Relaxed structures: Pm-3m KMgF3(100) on F-43m ZnSe(100)

2 cells of KMgF3(100) on 2 of ZnSe(100), with [01-1] along [001]; the film is strained by +1.1% and +1.1% in the plane and −0.4% along its normal. The learned potential PET-MAD placed the film on the substrate, for up to three pairs of terminations. DFT then relaxed up to 6 Å on each side of the interface, with the rest of the substrate held and the rest of the film rigid, and the same atoms of each slab alone.

The interface (30 F, 10 K, 10 Mg, 14 Se and 14 Zn atoms), relaxed in r2SCAN+rVV10:
78
Lattice="3.9914 3.9914 0 -3.9914 3.9914 0 0 0 51.2" pbc="T T F"
Zn 1.99 2.002 6.759
Se -0.246 1.996 6.883
Se 0.238 5.988 6.878
Zn -0.005 3.993 8.346
Zn 3.988 3.991 8.345
Se -2 4.002 9.774
Se 1.991 3.98 9.774
Zn -1.996 1.996 11.186
Zn 1.996 1.996 11.186
Se 0 1.996 12.597
Se 0 5.987 12.597
Zn 0 0 14.008
Zn 0 3.991 14.008
Se -1.996 3.991 15.419
Se 1.996 3.991 15.419
Zn -1.996 1.996 16.831
Zn 1.996 1.996 16.831
Se 0 1.996 18.242
Se 0 5.987 18.242
Zn -0.001 3.991 19.636
Zn 3.99 3.991 19.654
Se -1.984 3.99 21.051
Se 1.981 3.991 21.051
Zn -1.996 5.985 22.465
Zn 1.995 5.987 22.466
Se -0.002 1.761 23.891
Se -0.002 6.219 23.892
Zn 0 3.99 24.412
F -0.022 3.989 26.471
Mg -0.022 1.916 26.728
F 1.974 1.994 26.728
F 1.974 5.983 26.727
Mg -0.022 6.062 26.729
F 3.97 3.989 26.879
F -0.023 2.094 28.676
K -2.011 3.988 28.657
K 1.968 3.989 28.658
F -0.022 5.883 28.676
Mg -0.023 2.001 30.646
F 1.972 1.994 30.648
F 3.969 3.989 30.608
Mg -0.023 5.977 30.646
F 1.972 5.984 30.648
F -0.024 3.989 30.688
F -0.023 1.993 32.619
K -2.019 3.989 32.619
K 1.972 3.989 32.619
F -0.023 5.984 32.619
Mg -0.023 1.993 34.587
F 1.972 1.993 34.587
F -0.023 3.989 34.587
F 3.968 3.989 34.587
Mg -0.023 5.984 34.587
F 1.972 5.984 34.587
F -0.023 1.993 36.555
K -2.019 3.989 36.555
K 1.972 3.989 36.555
F -0.023 5.984 36.555
Mg -0.023 1.993 38.523
F 1.972 1.993 38.523
F -0.023 3.989 38.523
F 3.968 3.989 38.523
Mg -0.023 5.984 38.523
F 1.972 5.984 38.523
F -0.025 1.993 40.498
K -2.022 3.985 40.483
K 1.969 3.985 40.483
F -0.025 5.984 40.498
Mg -0.026 1.993 42.48
F 1.971 1.993 42.463
F -0.024 3.989 42.463
F 3.967 3.989 42.463
Mg -0.026 5.984 42.48
F 1.971 5.984 42.463
F -0.026 1.994 44.447
K -2.02 3.987 44.36
K 1.971 3.987 44.36
F -0.026 5.985 44.447

The strained slab of Pm-3m KMgF3(100) alone (30 F, 10 K and 10 Mg atoms), relaxed in r2SCAN+rVV10:
50
Lattice="3.9914 3.9914 0 -3.9914 3.9914 0 0 0 32" pbc="T T F"
F 1.966 1.993 7.099
F -0.032 3.989 7.098
F 3.959 3.989 7.098
F 1.966 5.985 7.099
Mg -0.03 1.993 7.206
Mg -0.03 5.985 7.206
F -0.029 1.993 9.135
K -2.024 3.988 9.077
K 1.968 3.988 9.077
F -0.029 5.984 9.135
Mg -0.027 1.993 11.105
F 1.968 1.993 11.097
F -0.029 3.989 11.098
F 3.963 3.989 11.098
Mg -0.027 5.985 11.105
F 1.968 5.984 11.097
F -0.027 1.992 13.075
K -2.022 3.988 13.075
K 1.969 3.988 13.075
F -0.026 5.984 13.075
Mg -0.027 1.992 15.043
F 1.969 1.992 15.043
F -0.027 3.988 15.043
F 3.965 3.988 15.043
Mg -0.026 5.984 15.043
F 1.969 5.984 15.043
F -0.027 1.992 17.01
K -2.022 3.988 17.01
K 1.969 3.988 17.01
F -0.026 5.984 17.01
Mg -0.027 1.992 18.978
F 1.969 1.992 18.978
F -0.027 3.988 18.978
F 3.965 3.988 18.978
Mg -0.026 5.984 18.978
F 1.969 5.984 18.978
K -2.025 3.984 20.939
K 1.966 3.984 20.939
F -0.028 1.993 20.953
F -0.028 5.984 20.953
Mg -0.029 1.992 22.935
F 1.968 1.992 22.918
F -0.027 3.988 22.918
F 3.964 3.988 22.918
Mg -0.029 5.984 22.935
F 1.968 5.984 22.918
K -2.023 3.987 24.815
K 1.968 3.987 24.815
F -0.029 1.993 24.902
F -0.029 5.985 24.902

The interface (30 F, 10 K, 10 Mg, 14 Se and 14 Zn atoms), relaxed in r2SCAN+rVV10:
78
Lattice="3.9914 3.9914 0 -3.9914 3.9914 0 0 0 51.2" pbc="T T F"
Zn 1.99 2.002 6.711
Se -0.246 1.996 6.835
Se 0.238 5.988 6.83
Zn -0.005 3.993 8.297
Zn 3.988 3.991 8.297
Se -2 4.002 9.726
Se 1.991 3.98 9.725
Zn -1.996 1.996 11.138
Zn 1.996 1.996 11.138
Se 0 1.996 12.549
Se 0 5.987 12.549
Zn 0 0 13.96
Zn 0 3.991 13.96
Se -1.996 3.991 15.371
Se 1.996 3.991 15.371
Zn -1.996 1.996 16.782
Zn 1.996 1.996 16.782
Se 0 1.996 18.193
Se 0 5.987 18.193
Zn -0.001 0 19.607
Zn -0.002 3.991 19.596
Se -1.99 3.99 21.007
Se 1.987 3.99 21.006
Zn 1.992 1.995 22.418
Zn 1.992 5.985 22.418
Se -0.003 1.785 23.872
Se -0.003 6.192 23.873
Zn -0.009 3.988 24.504
F -0.022 3.985 26.592
K 1.975 1.988 26.737
K 1.975 5.981 26.737
F 3.964 3.984 26.763
F -0.024 2.008 28.677
F -2 3.984 28.67
Mg -0.024 3.984 28.68
F 1.952 3.984 28.673
Mg 3.967 3.984 28.662
F -0.024 5.96 28.678
F 3.967 3.984 30.639
K 1.971 1.988 30.651
F -0.025 3.983 30.651
K 1.972 5.979 30.652
F -0.025 1.988 32.621
F -2.021 3.983 32.621
Mg -0.025 3.983 32.621
F 1.971 3.983 32.621
Mg 3.966 3.983 32.621
F -0.025 5.979 32.621
K 1.971 1.988 34.589
F -0.025 3.983 34.589
F 3.966 3.983 34.589
K 1.971 5.979 34.589
F -0.025 1.988 36.557
F -2.021 3.983 36.557
Mg -0.025 3.983 36.557
F 1.971 3.983 36.557
Mg 3.966 3.983 36.557
F -0.025 5.979 36.557
K 1.971 1.988 38.525
F -0.025 3.983 38.525
F 3.966 3.983 38.525
K 1.971 5.979 38.525
F -0.028 1.988 40.502
F -2.022 3.984 40.503
Mg -0.024 3.985 40.493
F 1.97 3.984 40.503
Mg 3.967 3.985 40.493
F -0.028 5.979 40.502
K 1.968 1.987 42.524
F -0.028 3.984 42.465
F 3.964 3.984 42.465
K 1.968 5.979 42.524
Mg -0.028 3.983 44.395
Mg 3.964 3.983 44.395
F -0.032 1.987 44.506
F -2.024 3.984 44.503
F 1.968 3.984 44.503
F -0.032 5.978 44.506

The strained slab of Pm-3m KMgF3(100) alone (30 F, 10 K and 10 Mg atoms), relaxed in r2SCAN+rVV10:
50
Lattice="3.9914 3.9914 0 -3.9914 3.9914 0 0 0 32" pbc="T T F"
F -0.032 3.978 7.097
F 3.96 3.978 7.097
K 1.965 1.981 7.184
K 1.965 5.973 7.184
F -0.031 1.982 9.083
F -2.027 3.978 9.083
Mg -0.031 3.978 9.058
F 1.965 3.978 9.083
Mg 3.96 3.978 9.058
F -0.031 5.974 9.083
F -0.031 3.978 11.045
F 3.961 3.978 11.045
K 1.966 1.982 11.058
K 1.966 5.973 11.058
F -0.03 1.983 13.02
F -2.025 3.978 13.02
Mg -0.03 3.978 13.02
F 1.966 3.978 13.02
Mg 3.962 3.978 13.02
F -0.03 5.974 13.02
K 1.966 1.983 14.988
F -0.03 3.978 14.988
F 3.962 3.978 14.988
K 1.966 5.974 14.988
F -0.03 1.983 16.956
F -2.025 3.978 16.956
Mg -0.03 3.978 16.956
F 1.966 3.978 16.956
Mg 3.962 3.978 16.956
F -0.03 5.974 16.956
K 1.966 1.983 18.924
F -0.03 3.978 18.924
F 3.962 3.978 18.924
K 1.966 5.974 18.924
F -0.032 1.983 20.901
F -2.027 3.979 20.902
Mg -0.029 3.98 20.892
F 1.965 3.979 20.902
Mg 3.962 3.98 20.892
F -0.032 5.975 20.901
K 1.964 1.982 22.923
F -0.032 3.979 22.864
F 3.959 3.979 22.864
K 1.964 5.974 22.923
Mg -0.032 3.978 24.794
Mg 3.959 3.978 24.794
F -0.036 1.982 24.905
F -2.028 3.979 24.902
F 1.963 3.979 24.902
F -0.036 5.973 24.905

The interface (30 F, 10 K, 10 Mg, 14 Se and 14 Zn atoms), relaxed in r2SCAN+rVV10:
78
Lattice="3.9914 3.9914 0 -3.9914 3.9914 0 0 0 53.76" pbc="T T F"
Se -0.01 1.993 6.512
Zn -0.003 0.492 8.238
Zn 0 3.499 8.235
Se -1.997 3.993 9.556
Se 1.991 3.994 9.558
Zn -1.974 5.989 10.985
Zn 1.976 5.99 10.987
Se 0 1.996 12.392
Se 0 5.987 12.392
Zn 0 0 13.803
Zn 0 3.991 13.803
Se -1.996 3.991 15.214
Se 1.996 3.991 15.214
Zn -1.996 1.996 16.625
Zn 1.996 1.996 16.625
Se 0 1.996 18.037
Se 0 5.987 18.037
Zn 0 0 19.448
Zn 0 3.991 19.448
Se 1.996 3.989 20.844
Se -1.996 3.987 20.872
Zn 1.996 2.02 22.263
Zn 1.996 5.955 22.266
Se 0.002 1.993 23.69
Se -0.001 5.981 23.69
Zn -3.49 3.988 25.007
Zn -0.509 3.988 25.015
Se -2.005 3.972 26.751
F -3.804 3.956 29.433
F 0.237 3.955 29.426
K -1.773 1.941 29.525
K -1.774 5.972 29.528
F 0.219 1.96 31.422
Mg -3.773 3.955 31.393
F -1.778 3.955 31.408
Mg 0.218 3.955 31.389
F 2.213 3.955 31.435
F 0.219 5.951 31.422
K -1.777 1.959 33.391
F -3.768 3.955 33.38
F 0.213 3.955 33.379
K -1.777 5.95 33.39
F 0.219 1.959 35.354
Mg -3.773 3.955 35.354
F -1.777 3.955 35.354
Mg 0.219 3.955 35.354
F 2.215 3.955 35.354
F 0.219 5.951 35.354
K -1.777 1.959 37.322
F -3.773 3.955 37.322
F 0.219 3.955 37.322
K -1.777 5.95 37.322
F 0.219 1.959 39.29
Mg -3.773 3.955 39.29
F -1.777 3.955 39.29
Mg 0.219 3.955 39.29
F 2.215 3.955 39.29
F 0.219 5.951 39.29
K -1.777 1.959 41.258
F -3.773 3.955 41.258
F 0.219 3.955 41.258
K -1.777 5.95 41.258
F 0.216 1.96 43.235
Mg -3.772 3.957 43.226
F -1.778 3.955 43.237
Mg 0.219 3.957 43.226
F 2.213 3.955 43.237
F 0.216 5.951 43.235
F -3.775 3.955 45.198
F 0.216 3.955 45.198
K -1.779 1.959 45.257
K -1.779 5.95 45.257
Mg -3.775 3.954 47.128
Mg 0.216 3.954 47.128
F 0.212 1.958 47.239
F -1.78 3.955 47.236
F 2.212 3.955 47.236
F 0.212 5.95 47.239
